Relaxed structures from a DFT study of interstitial H in amorphous In-Ga-Zn oxide (In:Ga:Zn = 1:1:4)

They can include metastable forms and reference structures, such as a clean host or a free molecule. Learned potentials proposed many of the starting structures, and made any amorphous part.

A periodic cell (Ga12HIn12O84Zn48, charge +1), relaxed in r2SCAN:
157
Lattice="12.5209 0 0 0 12.5209 0 0 0 12.5209" pbc="T T T"
O 3.764 10.227 0.02
O 5.988 4.399 0.243
Zn 11.935 8.063 0.169
Zn 7.716 10.589 0.239
Ga 7.398 7.615 0.344
Zn 10.78 2.51 0.417
O 3.019 3.599 0.45
O 8.679 8.944 0.394
O 5.239 1.056 0.627
In 9.869 5.384 0.63
O 8.819 3.572 0.673
O 5.786 8.387 0.693
Ga 3.595 1.845 0.765
In 2.081 9.455 0.973
O 0.213 2.638 1.081
In 0.91 0.498 1.294
O 0.813 5.386 1.286
O 8.152 6.418 1.591
O 10.998 11.274 1.89
O 12.411 8.528 1.953
O 1.768 11.198 2.036
O 7.441 11.262 2.018
In 9.266 12.454 2.017
Zn 6.234 0.328 2.08
O 10.385 1.701 2.143
In 6.46 4.868 2.186
O 2.705 1.287 2.294
Ga 12.423 4.149 2.261
O 2.863 8.08 2.31
Zn 1.343 6.884 2.377
Zn 8.793 2.855 2.543
O 10.71 4.83 2.513
In 4.89 8.412 2.622
Ga 11.343 9.745 2.779
O 7.804 1.194 2.948
Zn 8.628 7.684 3.035
O 4.954 3.546 3.245
O 5.288 6.346 3.168
Zn 3.25 11.69 3.208
O 0.315 0.612 3.526
O 6.835 8.534 3.538
O 4.932 0.237 3.609
O 7.926 4.252 3.57
O 9.698 9.261 3.632
Zn 7.791 10.188 3.583
Zn 1.79 2.007 3.796
Zn 11.331 1.773 3.91
O 0.353 3.329 3.864
O 0.618 6.49 4.114
Ga 4.886 1.992 4.18
Zn 9.709 5.194 4.156
O 4.371 10.054 4.168
Zn 4.254 5.094 4.255
O 12.202 10.046 4.436
O 8.643 6.716 4.744
Ga 0.504 11.701 4.689
Zn 6.593 7.016 4.751
Zn 8.198 0.965 4.883
Zn 0.362 8.171 4.938
O 9.82 2.102 4.974
Zn 5.596 11.399 4.956
O 7.548 11.409 5.026
O 2.316 11.645 5.088
O 3.244 2.019 5.261
O 6.352 2.142 5.33
Zn 7.008 3.986 5.288
In 0.436 4.829 5.338
O 2.741 4.872 5.431
Zn 10.382 9.335 5.477
O 5.684 5.433 5.682
Zn 3.126 9.848 5.722
O 10.887 4.924 5.796
O 1.87 8.454 6.129
O 12.161 12.402 6.157
Zn 3.16 0.276 6.439
Zn 9.861 3.343 6.43
O 11.458 8.032 6.367
Ga 2.739 3.332 6.486
Zn 2.518 6.63 6.475
Zn 8.399 6.391 6.637
O 8.19 4.44 6.73
O 5.09 12.508 6.667
O 0.883 3.091 6.802
O 8.106 0.651 6.928
Zn 8.094 11.175 6.895
Ga 6.36 1.302 7.009
O 6.83 7.607 6.954
O 9.964 10.395 7.135
O 0.865 5.84 7.252
Ga 5.569 6.284 7.331
Zn 0.381 1.307 7.357
In 11.243 6.259 7.493
O 3.978 7.066 7.558
Ga 11.508 11.414 7.598
O 3.481 10.397 7.7
Zn 0.721 8.431 7.811
O 2.161 0.65 8.093
O 3.153 3.566 8.247
O 6.737 10.634 8.159
Zn 9.538 0.901 8.271
O 6.205 2.54 8.279
O 9.691 2.773 8.284
O 9.324 6.792 8.261
O 0.251 10.311 8.258
Zn 4.988 11.454 8.431
Zn 7.796 3.603 8.472
Zn 10.121 8.74 8.49
O 11.577 0.499 8.62
Zn 6.864 8.711 8.567
Zn 1.932 11.24 8.599
Zn 3.714 8.656 8.658
In 1.102 4.306 8.79
O 6.08 5.467 8.906
Zn 4.981 3.844 9.009
O 11.56 4.863 9.042
O 11.748 7.791 9.128
O 1.978 8.285 9.385
O 9.065 12.177 9.62
Zn 8.268 6.185 9.739
O 8.601 9.074 9.652
O 5.31 8.586 9.831
In 2.954 1.691 9.925
Zn 7.737 10.85 9.864
O 4.386 0.022 9.987
In 10.334 3.608 10.111
O 0.978 2.605 10.202
O 8.376 4.308 10.25
Zn 0.526 9.315 10.37
Zn 12.192 1.049 10.455
Zn 11.876 6.301 10.472
Zn 5.537 6.717 10.467
O 1.179 5.46 10.605
O 1.611 11.076 10.566
O 4.412 3.059 10.66
Zn 2.353 7.033 10.871
Ga 8.921 0.688 11.113
O 10.436 1.77 11.132
H 0.962 11.647 11.072
O 7.378 1.611 11.194
O 7.319 6.841 11.223
Zn 9.637 8.648 11.249
Zn 5.814 0.496 11.328
O 3.966 6.055 11.278
O 11.363 9.586 11.444
O 6.505 11.054 11.352
Zn 3.292 11.701 11.517
Zn 5.245 9.475 11.618
Zn 7.406 3.429 11.825
O 11.297 4.253 11.917
O 10.578 6.909 11.86
O 2.577 0.931 12.001
Ga 4.323 4.4 11.958
O 1.263 8.213 12.034
O 12.453 12.48 12.039
In 1.04 3.99 12.126
Zn 11.055 11.197 12.388
O 9.221 12.006 12.47

A periodic cell (Ga12HIn12O84Zn48, charge -1), relaxed in r2SCAN:
157
Lattice="12.5209 0 0 0 12.5209 0 0 0 12.5209" pbc="T T T"
Zn 11.07 11.166 0.033
O 5.951 4.474 0.081
Ga 7.185 7.551 0.135
Zn 11.209 2.085 0.289
Zn 7.654 10.618 0.263
O 3.049 3.656 0.395
Zn 11.913 7.951 0.413
O 8.531 8.893 0.376
O 5.263 1.085 0.634
In 9.887 5.381 0.588
O 5.686 8.475 0.609
Ga 3.647 1.919 0.753
O 8.463 3.811 0.882
In 2.072 9.42 1.047
O 0.41 2.672 1.141
H 10.742 7.122 1.229
In 1.111 0.518 1.33
O 0.813 5.437 1.34
O 8.05 6.455 1.398
In 9.267 0.008 2.012
In 6.671 4.758 1.999
O 0.156 8.759 2.035
O 1.998 11.248 2.021
O 10.956 11.309 2.011
Zn 6.289 0.415 2.091
O 10.457 1.732 2.062
O 7.46 11.304 2.052
Ga 12.407 4.142 2.238
O 2.865 1.393 2.346
O 2.954 8.03 2.315
Zn 8.731 8.068 2.252
O 10.661 4.686 2.534
Zn 1.372 6.9 2.482
Zn 8.997 2.968 2.618
In 4.968 8.368 2.613
Ga 11.479 9.841 2.9
O 7.86 1.291 2.957
O 5.44 6.293 3.007
O 5.081 3.531 3.18
O 6.984 8.516 3.339
Zn 3.379 11.699 3.27
O 9.778 9.175 3.44
O 0.431 0.664 3.482
O 5.031 0.245 3.647
O 7.988 4.391 3.645
Zn 7.796 10.202 3.629
Zn 1.848 2.119 3.765
Zn 11.403 1.759 3.881
O 0.391 3.389 3.869
Zn 4.376 5.103 4.141
Ga 4.934 2.016 4.163
Zn 9.752 5.259 4.175
O 0.574 6.624 4.194
O 4.452 10.046 4.204
Zn 6.868 6.847 4.394
O 12.369 10.161 4.471
Ga 0.594 11.811 4.729
Zn 8.258 1.004 4.876
O 9.852 2.207 4.857
O 8.774 6.812 4.895
Zn 5.649 11.41 5.024
Zn 0.36 8.342 5.058
Zn 9.965 8.303 5.129
O 7.596 11.41 5.051
O 2.406 11.718 5.115
O 3.303 2.081 5.24
Zn 7.034 4.005 5.291
In 0.448 4.892 5.328
O 2.811 4.928 5.324
O 6.375 2.18 5.356
O 5.775 5.544 5.567
Zn 3.154 9.891 5.744
O 10.915 4.955 5.808
O 12.087 0.114 6.024
O 1.938 8.463 6.159
O 11.35 8.031 6.308
Zn 9.911 3.346 6.416
Ga 2.753 3.408 6.426
Zn 2.565 6.646 6.392
Zn 3.24 0.369 6.452
O 5.155 0.024 6.689
O 8.219 4.413 6.748
O 0.907 3.154 6.765
Zn 8.325 6.347 6.795
O 8.207 0.68 6.882
Zn 8.17 11.18 6.933
Ga 6.46 1.31 7.019
O 6.89 7.655 7.067
O 0.919 5.892 7.249
Ga 5.583 6.361 7.226
O 9.952 10.453 7.242
Ga 11.513 11.412 7.346
Zn 0.379 1.37 7.374
In 11.291 6.301 7.5
O 3.981 7.104 7.537
O 0.444 10.409 7.642
O 3.53 10.454 7.679
Zn 0.835 8.531 7.902
O 2.186 0.75 8.045
O 3.186 3.664 8.165
O 6.759 10.662 8.174
Zn 9.626 0.894 8.3
O 9.8 2.771 8.257
O 9.413 6.846 8.28
O 6.323 2.471 8.356
Zn 10.135 8.839 8.412
Zn 7.857 3.653 8.517
Zn 1.922 11.289 8.496
Zn 5.021 11.483 8.459
O 11.624 0.386 8.578
Zn 3.734 8.713 8.617
O 6.019 5.383 8.734
Zn 6.946 8.715 8.669
In 1.164 4.381 8.802
Zn 5.003 3.766 8.916
O 11.605 4.892 9.039
O 11.823 7.952 9.07
O 2.026 8.479 9.494
O 8.999 12.231 9.627
O 8.662 9.137 9.705
O 5.297 8.607 9.785
In 2.915 1.717 9.922
Zn 7.732 10.87 9.892
O 4.313 0.023 10.002
Zn 8.694 6.226 9.989
In 10.474 3.545 10.125
O 1.083 2.756 10.217
Zn 5.49 6.653 10.19
O 8.486 4.272 10.27
O 1.21 11.375 10.32
Zn 12.318 0.333 10.427
Zn 11.884 6.446 10.395
O 4.406 3.041 10.599
O 1.128 5.581 10.625
Zn 0.604 9.462 10.591
Zn 2.343 7.12 10.902
O 10.486 1.675 11.028
O 7.212 6.882 11.003
Ga 8.923 0.702 11.14
O 3.934 6.079 11.128
Zn 5.758 0.491 11.328
O 7.364 1.59 11.289
O 10.174 6.662 11.312
Zn 9.668 8.624 11.285
Zn 2.914 11.689 11.335
O 6.452 11.058 11.362
Zn 5.127 9.528 11.524
O 11.368 9.517 11.675
Zn 7.407 3.444 11.776
Ga 4.305 4.442 11.837
O 11.293 4.115 12.041
O 2.548 0.947 12.071
In 1.053 4.053 12.114
O 1.156 8.162 12.097
O 3.439 10.109 12.159
O 12.206 0.206 12.37
O 9.207 11.974 12.484

A periodic cell (Ga12HIn12O84Zn48, charge -1), relaxed in HSE06:
157
Lattice="12.5209 0 0 0 12.5209 0 0 0 12.5209" pbc="T T T"
Zn 11.073 11.172 0.05
O 5.942 4.452 0.096
Ga 7.194 7.547 0.12
Zn 11.219 2.09 0.286
Zn 7.663 10.615 0.266
O 3.047 3.655 0.378
Zn 11.921 7.982 0.42
O 8.534 8.886 0.361
O 5.254 1.083 0.642
In 9.898 5.383 0.587
O 5.702 8.471 0.607
Ga 3.646 1.926 0.757
O 8.47 3.834 0.868
O 0.409 2.683 1.135
In 2.088 9.427 1.063
H 10.745 7.115 1.229
In 1.125 0.527 1.333
O 0.83 5.438 1.341
O 8.046 6.456 1.387
In 9.264 0.011 2
In 6.672 4.774 1.991
O 0.159 8.775 2.046
O 2.009 11.258 2.012
O 7.469 11.307 2.048
O 10.927 11.299 2.024
Zn 6.282 0.41 2.101
O 10.446 1.731 2.051
Ga 12.413 4.153 2.228
Zn 8.724 8.071 2.237
O 2.847 1.418 2.337
O 2.968 8.042 2.318
O 10.671 4.696 2.521
Zn 1.374 6.907 2.49
Zn 8.973 2.957 2.582
In 4.979 8.35 2.592
Ga 11.472 9.843 2.912
O 7.869 1.275 2.951
O 5.441 6.291 2.996
O 5.084 3.525 3.188
O 6.972 8.521 3.335
Zn 3.376 11.658 3.297
O 9.776 9.163 3.438
O 0.427 0.662 3.484
O 5.017 0.251 3.647
O 7.98 4.371 3.622
Zn 7.801 10.204 3.621
Zn 1.839 2.12 3.77
Zn 11.399 1.781 3.854
O 0.386 3.401 3.86
Zn 4.379 5.095 4.135
Ga 4.924 2.015 4.169
Zn 9.743 5.233 4.167
O 0.584 6.627 4.206
O 4.447 10.046 4.216
Zn 6.857 6.859 4.396
O 12.364 10.167 4.473
Ga 0.588 11.815 4.733
Zn 8.264 1.006 4.877
O 9.863 2.189 4.87
O 8.76 6.785 4.884
Zn 5.645 11.42 5.028
O 7.59 11.403 5.048
Zn 0.343 8.343 5.081
Zn 9.948 8.266 5.113
O 2.394 11.716 5.129
O 3.297 2.09 5.246
Zn 7.025 4.004 5.274
In 0.437 4.894 5.321
O 2.801 4.933 5.308
O 6.37 2.174 5.351
O 5.775 5.549 5.558
O 10.916 4.953 5.806
Zn 3.149 9.885 5.763
O 12.106 0.098 6.047
O 1.914 8.471 6.179
O 11.321 8.015 6.305
Zn 9.912 3.343 6.418
Ga 2.733 3.425 6.414
Zn 2.543 6.647 6.387
Zn 3.238 0.379 6.454
O 5.152 0.032 6.695
O 8.211 4.393 6.734
O 0.9 3.149 6.752
Zn 8.321 6.323 6.793
O 8.199 0.681 6.885
Zn 8.172 11.185 6.927
Ga 6.458 1.314 7.011
O 6.899 7.647 7.059
O 0.911 5.869 7.242
Ga 5.575 6.375 7.21
O 9.956 10.469 7.257
Zn 0.391 1.365 7.384
Ga 11.519 11.413 7.366
In 11.295 6.288 7.501
O 3.987 7.147 7.477
O 0.427 10.405 7.71
O 3.528 10.46 7.693
Zn 0.832 8.529 7.928
O 2.199 0.761 8.062
O 3.17 3.701 8.141
O 6.763 10.664 8.176
Zn 9.63 0.892 8.303
O 6.314 2.477 8.341
O 9.799 2.767 8.264
O 9.416 6.818 8.268
Zn 10.137 8.82 8.386
Zn 7.867 3.627 8.507
Zn 1.923 11.302 8.506
Zn 5.022 11.487 8.459
O 11.629 0.387 8.591
Zn 3.727 8.709 8.617
O 5.98 5.401 8.717
Zn 6.939 8.718 8.656
In 1.167 4.375 8.803
Zn 4.987 3.769 8.89
O 11.611 4.866 9.032
O 11.815 7.908 9.046
O 2.028 8.472 9.511
O 8.988 12.247 9.635
O 8.672 9.123 9.694
O 5.294 8.608 9.781
In 2.923 1.715 9.946
Zn 7.752 10.859 9.883
O 4.318 0.031 10.013
Zn 8.697 6.224 9.99
In 10.468 3.545 10.126
O 1.107 2.762 10.217
Zn 5.482 6.656 10.186
O 8.489 4.268 10.257
O 1.233 11.387 10.341
Zn 12.336 0.333 10.437
Zn 11.876 6.421 10.38
O 4.393 3.062 10.581
O 1.129 5.57 10.624
Zn 0.646 9.483 10.623
Zn 2.334 7.11 10.922
O 10.483 1.685 11.034
O 7.207 6.873 10.997
Ga 8.926 0.708 11.145
O 3.939 6.086 11.15
Zn 5.772 0.485 11.343
O 7.372 1.591 11.307
O 10.177 6.656 11.317
Zn 9.684 8.621 11.276
O 6.469 11.052 11.36
Zn 2.937 11.695 11.351
Zn 5.132 9.531 11.526
O 11.379 9.526 11.675
Zn 7.411 3.452 11.773
Ga 4.306 4.444 11.835
O 11.299 4.125 12.03
O 2.553 0.953 12.076
In 1.055 4.056 12.113
O 1.174 8.181 12.12
O 3.451 10.115 12.181
O 12.216 0.207 12.386
O 9.212 11.98 12.484

A periodic cell (Ga12HIn12O84Zn48, charge +1), relaxed in r2SCAN:
157
Lattice="12.5209 0 0 0 12.5209 0 0 0 12.5209" pbc="T T T"
O 5.914 4.48 0.146
Zn 11.873 8.06 0.199
Zn 11.104 2.129 0.336
Zn 7.68 10.623 0.268
O 2.992 3.598 0.446
Ga 7.37 7.629 0.376
O 8.631 8.976 0.437
O 5.253 1.09 0.627
In 9.823 5.299 0.633
O 5.746 8.39 0.678
Ga 3.603 1.852 0.758
O 8.399 3.781 0.887
In 2.054 9.427 0.963
O 0.334 2.655 1.159
In 1.021 0.469 1.309
O 0.77 5.424 1.299
O 8.184 6.471 1.605
O 12.409 8.556 1.958
O 10.941 11.298 1.976
Zn 6.224 0.36 2.093
O 10.378 1.74 2.094
In 6.607 4.777 2.077
O 1.787 11.162 2.067
O 7.406 11.282 2.052
In 9.224 12.488 2.063
O 2.776 1.279 2.322
Ga 12.395 4.154 2.261
O 2.857 8.04 2.283
Zn 1.302 6.895 2.425
O 10.683 4.806 2.527
Zn 8.852 2.883 2.606
In 4.89 8.352 2.617
Ga 11.336 9.756 2.813
O 7.796 1.23 2.983
Zn 8.653 7.708 3.031
O 5.37 6.279 3.093
O 5.012 3.504 3.19
Zn 3.285 11.66 3.222
O 0.341 0.626 3.499
O 6.828 8.516 3.539
O 4.951 0.223 3.637
Zn 7.752 10.182 3.598
O 7.963 4.282 3.654
O 9.694 9.268 3.653
Zn 1.803 2.046 3.763
Zn 11.345 1.77 3.88
O 0.356 3.349 3.87
Ga 4.908 1.988 4.174
Zn 4.312 5.051 4.182
Zn 9.709 5.219 4.18
O 0.594 6.541 4.174
O 4.372 10.039 4.164
O 12.207 10.056 4.465
Zn 6.644 6.906 4.65
Ga 0.514 11.722 4.671
O 8.689 6.772 4.779
Zn 8.198 0.969 4.906
O 9.832 2.111 4.944
Zn 0.339 8.215 5.011
Zn 5.599 11.388 4.979
O 7.549 11.407 5.046
O 2.319 11.648 5.091
O 3.254 2.043 5.247
Zn 7.029 3.981 5.325
In 0.447 4.836 5.342
O 6.352 2.153 5.354
O 2.762 4.883 5.372
Zn 10.323 9.304 5.493
O 5.702 5.43 5.664
Zn 3.126 9.85 5.703
O 10.903 4.922 5.809
O 12.142 12.471 6.102
O 1.876 8.454 6.182
Zn 3.181 0.309 6.407
Zn 9.854 3.336 6.419
Zn 2.541 6.619 6.408
Ga 2.751 3.361 6.465
O 11.419 8.055 6.451
O 5.1 0.004 6.683
Zn 8.425 6.429 6.673
O 0.89 3.131 6.802
O 8.212 4.476 6.765
O 8.122 0.669 6.941
Zn 8.083 11.192 6.919
Ga 6.372 1.316 7.03
O 6.868 7.592 7.031
O 9.952 10.418 7.114
Zn 0.384 1.336 7.338
O 0.885 5.879 7.283
Ga 5.616 6.251 7.327
In 11.262 6.233 7.486
O 4.006 7.022 7.5
Ga 11.499 11.443 7.511
O 3.526 10.388 7.643
Zn 0.755 8.461 7.849
O 2.164 0.681 8.049
O 0.25 10.332 8.131
O 3.153 3.618 8.22
O 6.73 10.635 8.177
Zn 9.546 0.927 8.309
O 6.233 2.556 8.299
O 9.726 2.8 8.284
O 9.4 6.811 8.305
Zn 4.987 11.481 8.443
Zn 7.814 3.637 8.505
Zn 3.946 8.659 8.481
Zn 10.174 8.761 8.471
Zn 1.949 11.264 8.523
O 11.593 0.481 8.6
Zn 6.935 8.706 8.609
In 1.125 4.318 8.81
O 6.08 5.439 8.922
Zn 4.968 3.825 9.014
O 11.581 4.922 9.1
O 11.864 7.956 9.24
O 2.236 8.334 9.423
O 8.654 9.101 9.641
O 9.046 12.186 9.63
Zn 8.342 6.195 9.79
O 5.361 8.576 9.835
In 2.913 1.66 9.935
H 2.207 9.193 9.91
Zn 7.73 10.854 9.879
O 4.337 0.01 9.994
In 10.372 3.607 10.135
O 0.953 2.596 10.201
O 8.413 4.32 10.294
Zn 12.219 0.911 10.434
Zn 0.177 9.61 10.387
O 1.608 10.908 10.372
Zn 11.903 6.388 10.482
Zn 5.561 6.702 10.48
O 4.334 3.05 10.647
O 1.171 5.481 10.639
O 10.398 1.744 11.047
Zn 2.326 7.047 11.015
Ga 8.863 0.71 11.114
O 7.315 1.626 11.159
O 3.941 6.075 11.234
O 7.35 6.898 11.224
Zn 5.757 0.472 11.335
Zn 9.546 8.621 11.293
O 6.488 11.057 11.355
Zn 3.057 11.621 11.422
Zn 5.215 9.495 11.608
O 11.202 9.65 11.592
Zn 7.319 3.429 11.802
Ga 4.257 4.417 11.927
O 10.558 6.871 11.863
O 2.532 0.895 12.045
O 11.242 4.116 12.028
O 1.161 8.283 11.96
In 1.018 4.001 12.151
O 12.198 0.257 12.265
O 3.697 10.213 12.487
Zn 11 11.285 12.491
O 9.15 12.07 12.512

A periodic cell (Ga12HIn12O84Zn48, charge +1), relaxed in HSE06:
157
Lattice="12.5209 0 0 0 12.5209 0 0 0 12.5209" pbc="T T T"
O 5.906 4.452 0.167
Zn 11.888 8.084 0.204
Zn 11.107 2.15 0.339
Zn 7.694 10.628 0.272
O 2.99 3.585 0.427
Ga 7.384 7.626 0.358
O 8.632 8.975 0.406
O 5.241 1.08 0.628
In 9.841 5.314 0.642
O 5.764 8.381 0.679
Ga 3.596 1.844 0.754
O 8.418 3.81 0.869
In 2.109 9.432 0.943
O 0.331 2.667 1.155
In 1.027 0.465 1.304
O 0.795 5.42 1.313
O 8.191 6.48 1.595
O 12.36 8.525 1.992
O 1.791 11.156 2.034
O 10.913 11.286 1.986
Zn 6.217 0.355 2.099
O 10.368 1.74 2.086
In 6.606 4.794 2.073
O 7.418 11.288 2.05
In 9.222 12.493 2.051
O 2.752 1.286 2.305
Ga 12.404 4.163 2.262
O 2.868 8.052 2.279
Zn 1.28 6.924 2.434
O 10.698 4.823 2.522
Zn 8.827 2.877 2.569
In 4.897 8.336 2.598
Ga 11.314 9.75 2.822
O 7.803 1.22 2.973
Zn 8.636 7.709 3.04
O 5.372 6.278 3.082
O 5.01 3.5 3.202
Zn 3.274 11.625 3.231
O 0.333 0.613 3.501
O 6.811 8.522 3.537
O 4.933 0.23 3.631
O 7.955 4.273 3.629
Zn 7.748 10.185 3.597
O 9.677 9.272 3.666
Zn 1.791 2.034 3.763
Zn 11.34 1.781 3.86
O 0.351 3.352 3.869
Ga 4.893 1.987 4.181
Zn 4.311 5.048 4.177
Zn 9.703 5.207 4.173
O 0.61 6.542 4.199
O 4.363 10.037 4.168
O 12.187 10.06 4.469
Zn 6.636 6.915 4.652
Ga 0.504 11.719 4.679
O 8.671 6.75 4.766
Zn 8.198 0.978 4.903
O 9.844 2.093 4.96
Zn 0.311 8.208 5.04
Zn 5.585 11.399 4.977
O 7.534 11.411 5.042
O 2.307 11.643 5.092
O 3.242 2.043 5.253
O 6.343 2.149 5.348
Zn 7.017 3.983 5.303
In 0.438 4.832 5.34
O 2.75 4.883 5.364
Zn 10.331 9.342 5.497
O 5.699 5.436 5.656
Zn 3.118 9.842 5.712
O 10.906 4.93 5.814
O 12.169 12.447 6.133
O 1.845 8.466 6.202
Zn 3.173 0.305 6.412
Zn 9.859 3.337 6.421
Zn 2.518 6.621 6.403
Ga 2.729 3.37 6.455
O 11.382 8.056 6.472
O 5.095 0.013 6.686
O 8.205 4.456 6.744
Zn 8.428 6.406 6.665
O 0.879 3.125 6.799
O 8.112 0.677 6.942
Zn 8.076 11.205 6.91
Ga 6.367 1.321 7.021
O 6.883 7.581 7.031
O 9.956 10.445 7.114
O 0.879 5.857 7.28
Ga 5.607 6.266 7.31
Zn 0.394 1.329 7.357
O 4.018 7.078 7.422
In 11.276 6.224 7.497
Ga 11.501 11.446 7.54
O 3.523 10.393 7.645
Zn 0.76 8.468 7.879
O 2.17 0.674 8.072
O 3.133 3.642 8.2
O 0.222 10.333 8.213
O 6.737 10.638 8.178
Zn 9.54 0.935 8.306
O 6.227 2.555 8.289
O 9.726 2.806 8.291
O 9.41 6.781 8.294
Zn 10.183 8.735 8.438
Zn 4.989 11.482 8.439
Zn 7.813 3.627 8.487
Zn 3.933 8.657 8.488
Zn 1.956 11.259 8.547
O 11.589 0.487 8.61
Zn 6.935 8.711 8.601
In 1.125 4.308 8.814
O 6.037 5.448 8.901
Zn 4.951 3.818 8.989
O 11.589 4.903 9.101
O 11.865 7.924 9.238
O 2.236 8.324 9.439
O 8.676 9.087 9.624
O 9.046 12.204 9.635
Zn 8.346 6.197 9.787
O 5.361 8.575 9.828
H 2.207 9.187 9.923
Zn 7.759 10.845 9.866
O 4.348 0.019 9.996
In 2.919 1.654 9.957
In 10.359 3.619 10.136
O 0.971 2.593 10.196
O 8.408 4.321 10.273
Zn 12.209 0.958 10.443
Zn 0.176 9.622 10.376
O 1.693 10.816 10.386
Zn 11.904 6.366 10.488
Zn 5.552 6.7 10.465
O 4.317 3.064 10.631
O 1.176 5.462 10.641
Zn 2.323 7.033 11.023
Ga 8.869 0.717 11.117
O 10.395 1.765 11.053
O 7.327 1.629 11.178
O 7.344 6.89 11.213
Zn 5.775 0.469 11.341
O 3.948 6.076 11.26
Zn 9.575 8.629 11.283
O 6.516 11.056 11.345
Zn 3.095 11.618 11.426
Zn 5.244 9.498 11.609
O 11.224 9.663 11.595
Zn 7.33 3.441 11.8
Ga 4.26 4.412 11.927
O 10.574 6.873 11.875
O 2.535 0.885 12.038
O 11.244 4.133 12.019
O 1.185 8.273 12.002
In 1.024 4.013 12.165
O 12.208 0.263 12.268
O 3.75 10.234 12.517
Zn 11.007 11.294 12.506
O 9.16 12.082 12.512

A periodic cell (Ga12HIn12O84Zn48, charge +1), relaxed in r2SCAN:
157
Lattice="12.5209 0 0 0 12.5209 0 0 0 12.5209" pbc="T T T"
O 5.934 4.507 0.14
Zn 11.887 8.054 0.155
Zn 7.719 10.657 0.245
Zn 11.185 2.062 0.287
Ga 7.38 7.675 0.343
O 3.035 3.648 0.445
O 8.661 9.002 0.363
O 5.285 1.093 0.629
In 9.84 5.29 0.61
O 5.766 8.522 0.682
Ga 3.667 1.921 0.787
O 8.401 3.801 0.905
O 0.382 2.666 1.149
In 1.931 9.371 1.056
In 1.116 0.52 1.31
O 0.792 5.415 1.276
O 8.178 6.504 1.571
O 12.446 8.625 1.907
O 2.095 11.219 1.867
O 7.446 11.304 2.031
O 10.942 11.274 1.965
In 9.271 12.517 2.021
Zn 6.283 0.396 2.092
O 10.424 1.763 2.066
In 6.641 4.798 2.073
Ga 12.401 4.15 2.238
O 2.914 8.036 2.273
O 2.85 1.346 2.358
Zn 1.442 6.783 2.424
O 10.699 4.829 2.516
Zn 8.907 2.909 2.619
In 4.94 8.361 2.657
Ga 11.34 9.756 2.829
O 7.85 1.246 2.977
Zn 8.654 7.677 3.03
O 5.401 6.301 3.114
O 5.052 3.518 3.185
Zn 3.373 11.683 3.248
O 0.404 0.597 3.468
O 6.868 8.535 3.545
O 5.02 0.227 3.642
O 9.709 9.24 3.636
Zn 7.807 10.201 3.566
O 7.996 4.312 3.659
Zn 11.393 1.753 3.846
Zn 1.827 2.075 3.775
O 0.363 3.349 3.859
O 0.673 6.524 4.147
Ga 4.934 1.998 4.167
Zn 4.347 5.053 4.192
Zn 9.74 5.236 4.193
O 4.419 10.03 4.184
O 12.293 10.044 4.417
Zn 6.663 6.963 4.72
Ga 0.546 11.714 4.676
O 8.723 6.802 4.803
Zn 8.249 0.963 4.895
O 9.88 2.107 4.913
Zn 0.384 8.202 4.996
Zn 5.657 11.383 4.99
O 7.6 11.397 5.035
O 2.361 11.638 5.061
O 3.288 2.043 5.238
O 6.376 2.163 5.349
Zn 7.039 3.994 5.315
In 0.462 4.837 5.342
O 2.794 4.87 5.381
Zn 10.258 9.171 5.489
O 5.703 5.441 5.683
Zn 3.151 9.845 5.721
O 10.922 4.92 5.808
O 12.15 12.453 6.08
O 1.924 8.43 6.166
O 11.443 7.985 6.346
Zn 3.215 0.308 6.384
Zn 9.891 3.32 6.402
Zn 2.572 6.599 6.423
Ga 2.772 3.344 6.469
O 5.135 0.003 6.67
Zn 8.412 6.384 6.683
O 0.912 3.113 6.791
O 8.233 4.44 6.757
O 8.163 0.664 6.918
Zn 8.12 11.188 6.916
Ga 6.415 1.313 7.015
O 6.846 7.601 6.958
O 9.961 10.353 7.096
Zn 0.381 1.317 7.344
O 0.905 5.857 7.272
Ga 5.586 6.283 7.337
In 11.262 6.244 7.506
Ga 11.52 11.381 7.472
O 3.972 7.017 7.607
O 3.512 10.416 7.665
Zn 0.812 8.397 7.876
O 2.192 0.702 7.995
O 0.284 10.278 8.073
O 3.201 3.584 8.223
O 6.734 10.645 8.154
Zn 9.61 0.888 8.292
O 6.277 2.526 8.313
O 9.757 2.765 8.26
O 9.357 6.796 8.302
Zn 4.993 11.489 8.426
Zn 7.877 3.588 8.502
Zn 6.913 8.714 8.546
Zn 10.157 8.744 8.488
Zn 1.927 11.266 8.495
O 11.602 0.407 8.574
Zn 3.763 8.674 8.593
In 1.124 4.306 8.795
O 6.123 5.463 8.908
Zn 5.037 3.834 8.999
O 11.577 4.868 9.073
O 11.805 7.82 9.121
O 2.057 8.504 9.5
O 8.625 9.1 9.635
O 9.017 12.178 9.604
In 2.961 1.747 9.845
Zn 8.311 6.162 9.793
O 5.345 8.584 9.779
Zn 7.714 10.852 9.868
O 4.339 0.05 9.982
In 10.425 3.525 10.127
O 1.033 2.62 10.195
O 8.461 4.29 10.294
O 1.279 11.477 10.334
Zn 12.439 0.519 10.425
Zn 5.542 6.714 10.439
Zn 0.476 9.577 10.355
Zn 11.87 6.339 10.458
O 4.405 3.075 10.645
O 1.157 5.486 10.616
Zn 2.294 7.069 10.845
O 10.49 1.663 11.006
Ga 8.921 0.703 11.093
H 2.94 9.457 11.149
O 7.372 1.624 11.192
O 3.921 6.112 11.205
O 7.31 6.903 11.216
Zn 9.626 8.668 11.245
Zn 5.774 0.537 11.31
Zn 2.947 11.783 11.311
O 6.469 11.087 11.36
Zn 5.329 9.49 11.533
O 11.335 9.651 11.466
Zn 7.344 3.441 11.804
Ga 4.282 4.463 11.904
O 10.564 6.876 11.854
O 3.402 9.959 11.854
O 11.26 4.103 12.019
O 1.193 8.265 11.996
O 2.578 0.968 12.094
In 1.054 3.985 12.116
O 12.213 0.245 12.369
Zn 11.057 11.221 12.482
O 9.205 12.043 12.481
